Relaxed crystal structures

Ni2AgSi4 (R-3m), relaxed in r2SCAN:
{"group": "R-3m", "cell": {"a": 3.748, "c": 24.499}, "sites": [["Ni", "6c", 0, 0, 0.1048], ["Ag", "3a", 0, 0, 0], ["Si", "6c", 0, 0, 0.1985], ["Si", "6c", 0, 0, 0.4037]]}

Pd2CuSi4 (R-3m), relaxed in r2SCAN:
{"group": "R-3m", "cell": {"a": 3.764, "c": 25.904}, "sites": [["Pd", "6c", 0, 0, 0.0973], ["Cu", "3a", 0, 0, 0], ["Si", "6c", 0, 0, 0.1921], ["Si", "6c", 0, 0, 0.3749]]}

Pd2AgSi4 (R-3m), relaxed in r2SCAN:
{"group": "R-3m", "cell": {"a": 3.948, "c": 25.871}, "sites": [["Pd", "6c", 0, 0, 0.1033], ["Ag", "3a", 0, 0, 0], ["Si", "6c", 0, 0, 0.1976], ["Si", "6c", 0, 0, 0.3966]]}

Pt2CuSi4 (R-3m), relaxed in r2SCAN:
{"group": "R-3m", "cell": {"a": 3.873, "c": 25.03}, "sites": [["Pt", "6c", 0, 0, 0.0998], ["Cu", "3a", 0, 0, 0], ["Si", "6c", 0, 0, 0.1976], ["Si", "6c", 0, 0, 0.383]]}
